Relaxed structures from a DFT study of AlH2Cl adsorbed on W(110)

They can include metastable forms and reference structures, such as a clean host or a free molecule. Learned potentials proposed many of the starting structures, and made any amorphous part.

A slab (AlClH2W64), relaxed in rev-vdW-DF2 with the first 32 atoms held:
68
Lattice="10.9878 0 0 -3.6626 10.3594 0 0 0 25" pbc="T T F"
W 0 0 6
W 2.747 0 6
W 5.494 0 6
W 8.241 0 6
W -0.916 2.59 6
W 1.831 2.59 6
W 4.578 2.59 6
W 7.325 2.59 6
W -1.831 5.18 6
W 0.916 5.18 6
W 3.663 5.18 6
W 6.41 5.18 6
W -2.747 7.769 6
W 0 7.769 6
W 2.747 7.769 6
W 5.494 7.769 6
W 0.916 1.295 8.243
W 3.663 1.295 8.243
W 6.41 1.295 8.243
W 9.156 1.295 8.243
W 0 3.885 8.243
W 2.747 3.885 8.243
W 5.494 3.885 8.243
W 8.241 3.885 8.243
W -0.916 6.475 8.243
W 1.831 6.475 8.243
W 4.578 6.475 8.243
W 7.325 6.475 8.243
W -1.831 9.064 8.243
W 0.916 9.064 8.243
W 3.663 9.064 8.243
W 6.41 9.064 8.243
W 5.493 0.007 10.489
W 1.83 2.591 10.497
W 4.574 2.593 10.489
W 7.321 2.591 10.49
W 10.066 2.581 10.477
W 0.904 5.178 10.48
W 3.654 5.183 10.498
W 6.406 5.179 10.487
W 9.15 5.174 10.489
W -2.74 7.764 10.492
W 0.008 7.769 10.489
W 2.755 7.781 10.469
W 5.5 7.767 10.493
W -3.658 10.354 10.487
W -0.916 10.358 10.486
W 4.577 10.358 10.492
W 0.911 9.073 12.65
W 3.672 9.072 12.639
W 0.927 1.275 12.675
W 3.677 1.282 12.655
W 6.413 1.298 12.658
W 9.157 1.311 12.651
W -0.026 3.858 12.687
W 2.759 3.861 12.685
W 5.482 3.88 12.659
W 8.237 3.898 12.66
W -0.934 6.468 12.69
W 1.858 6.51 12.714
W 4.597 6.469 12.654
W 7.325 6.476 12.663
W -1.822 9.056 12.663
W 6.422 9.075 12.655
H 1.209 2.943 13.807
H 2.147 6.422 14.516
Al 0.636 5.478 14.768
Cl 0.564 5.174 16.849

A slab (AlClH2W64), relaxed in rev-vdW-DF2 with the first 32 atoms held:
68
Lattice="10.9878 0 0 -3.6626 10.3594 0 0 0 25" pbc="T T F"
W 0 0 6
W 2.747 0 6
W 5.494 0 6
W 8.241 0 6
W -0.916 2.59 6
W 1.831 2.59 6
W 4.578 2.59 6
W 7.325 2.59 6
W -1.831 5.18 6
W 0.916 5.18 6
W 3.663 5.18 6
W 6.41 5.18 6
W -2.747 7.769 6
W 0 7.769 6
W 2.747 7.769 6
W 5.494 7.769 6
W 0.916 1.295 8.243
W 3.663 1.295 8.243
W 6.41 1.295 8.243
W 9.156 1.295 8.243
W 0 3.885 8.243
W 2.747 3.885 8.243
W 5.494 3.885 8.243
W 8.241 3.885 8.243
W -0.916 6.475 8.243
W 1.831 6.475 8.243
W 4.578 6.475 8.243
W 7.325 6.475 8.243
W -1.831 9.064 8.243
W 0.916 9.064 8.243
W 3.663 9.064 8.243
W 6.41 9.064 8.243
W 2.741 0.001 10.49
W 8.232 0.005 10.498
W 10.984 0.003 10.485
W 1.831 2.59 10.486
W 4.581 2.58 10.491
W 7.317 2.596 10.468
W 10.064 2.596 10.498
W -1.824 5.192 10.472
W 0.921 5.176 10.494
W 3.668 5.176 10.49
W 6.42 5.181 10.491
W -2.749 7.775 10.49
W 0 7.769 10.494
W 2.752 7.766 10.494
W 5.494 7.77 10.485
W 1.822 10.348 10.472
W 9.184 1.275 12.648
W -0.916 6.477 12.645
W 0.914 9.064 12.645
W 0.915 1.297 12.658
W 3.657 1.302 12.653
W 6.406 1.276 12.73
W 0.019 3.885 12.656
W 2.755 3.886 12.663
W 5.484 3.891 12.679
W 8.258 3.895 12.73
W 1.835 6.472 12.658
W 4.58 6.467 12.663
W 7.316 6.478 12.653
W 3.668 9.047 12.656
W -1.835 9.067 12.654
W 6.408 9.064 12.657
H 6.717 1.037 14.511
H 8.587 3.679 14.511
Al 7 2.819 14.802
Cl 6.83 2.939 16.898

A slab (AlClH2W64), relaxed in rev-vdW-DF2 with the first 32 atoms held:
68
Lattice="10.9878 0 0 -3.6626 10.3594 0 0 0 25" pbc="T T F"
W 0 0 6
W 2.747 0 6
W 5.494 0 6
W 8.241 0 6
W -0.916 2.59 6
W 1.831 2.59 6
W 4.578 2.59 6
W 7.325 2.59 6
W -1.831 5.18 6
W 0.916 5.18 6
W 3.663 5.18 6
W 6.41 5.18 6
W -2.747 7.769 6
W 0 7.769 6
W 2.747 7.769 6
W 5.494 7.769 6
W 0.916 1.295 8.243
W 3.663 1.295 8.243
W 6.41 1.295 8.243
W 9.156 1.295 8.243
W 0 3.885 8.243
W 2.747 3.885 8.243
W 5.494 3.885 8.243
W 8.241 3.885 8.243
W -0.916 6.475 8.243
W 1.831 6.475 8.243
W 4.578 6.475 8.243
W 7.325 6.475 8.243
W -1.831 9.064 8.243
W 0.916 9.064 8.243
W 3.663 9.064 8.243
W 6.41 9.064 8.243
W 2.743 0.006 10.493
W 10.984 0.002 10.489
W -0.916 2.59 10.49
W 1.826 2.594 10.493
W 4.574 2.59 10.493
W 7.321 2.574 10.472
W 0.905 5.186 10.496
W 3.657 5.18 10.488
W 6.399 5.166 10.475
W 9.141 5.182 10.486
W -2.733 7.768 10.491
W 0.015 7.779 10.469
W 2.755 7.769 10.484
W 5.506 7.76 10.498
W 1.83 10.357 10.493
W 4.582 10.356 10.488
W 8.225 3.847 12.642
W -1.834 9.089 12.638
W 0.923 9.075 12.637
W 0.913 1.306 12.66
W 3.666 1.302 12.664
W 6.419 1.308 12.651
W 9.163 1.291 12.666
W -0.015 3.88 12.676
W 2.735 3.885 12.659
W 5.483 3.89 12.653
W -0.872 6.502 12.715
W 1.857 6.477 12.657
W 4.559 6.478 12.664
W 7.283 6.484 12.744
W 3.668 9.069 12.655
W 6.408 9.074 12.664
H -0.885 6.658 14.537
H 7.295 6.646 14.559
Al 8.743 5.51 14.767
Cl 8.774 4.982 16.805

A slab (AlClH2W64), relaxed in rev-vdW-DF2 with the first 32 atoms held:
68
Lattice="10.9878 0 0 -3.6626 10.3594 0 0 0 25" pbc="T T F"
W 0 0 6
W 2.747 0 6
W 5.494 0 6
W 8.241 0 6
W -0.916 2.59 6
W 1.831 2.59 6
W 4.578 2.59 6
W 7.325 2.59 6
W -1.831 5.18 6
W 0.916 5.18 6
W 3.663 5.18 6
W 6.41 5.18 6
W -2.747 7.769 6
W 0 7.769 6
W 2.747 7.769 6
W 5.494 7.769 6
W 0.916 1.295 8.243
W 3.663 1.295 8.243
W 6.41 1.295 8.243
W 9.156 1.295 8.243
W 0 3.885 8.243
W 2.747 3.885 8.243
W 5.494 3.885 8.243
W 8.241 3.885 8.243
W -0.916 6.475 8.243
W 1.831 6.475 8.243
W 4.578 6.475 8.243
W 7.325 6.475 8.243
W -1.831 9.064 8.243
W 0.916 9.064 8.243
W 3.663 9.064 8.243
W 6.41 9.064 8.243
W 2.742 0.003 10.492
W 5.486 0.005 10.494
W 8.234 0.004 10.495
W -0.906 2.584 10.5
W 1.827 2.593 10.476
W 4.574 2.594 10.492
W 7.324 2.59 10.485
W -1.821 5.173 10.488
W 0.925 5.173 10.5
W 3.676 5.19 10.47
W 6.417 5.179 10.486
W -2.744 7.763 10.486
W 0 7.771 10.485
W 2.741 7.775 10.495
W 5.494 7.77 10.495
W 7.32 10.343 10.47
W 9.126 1.282 12.646
W 1.833 6.507 12.646
W 4.588 6.484 12.646
W 6.404 9.053 12.646
W 0.893 1.24 12.701
W 3.668 1.291 12.679
W 6.395 1.294 12.668
W -0.045 3.917 12.716
W 2.792 3.924 12.701
W 5.517 3.886 12.651
W 8.223 3.879 12.651
W -0.917 6.494 12.651
W 7.331 6.47 12.655
W -1.825 9.042 12.651
W 0.911 9.079 12.668
W 3.658 9.068 12.666
H 0.619 1.249 14.525
H 2.691 4.181 14.525
Al 1.632 2.731 14.669
Cl -0.082 3.943 15.423
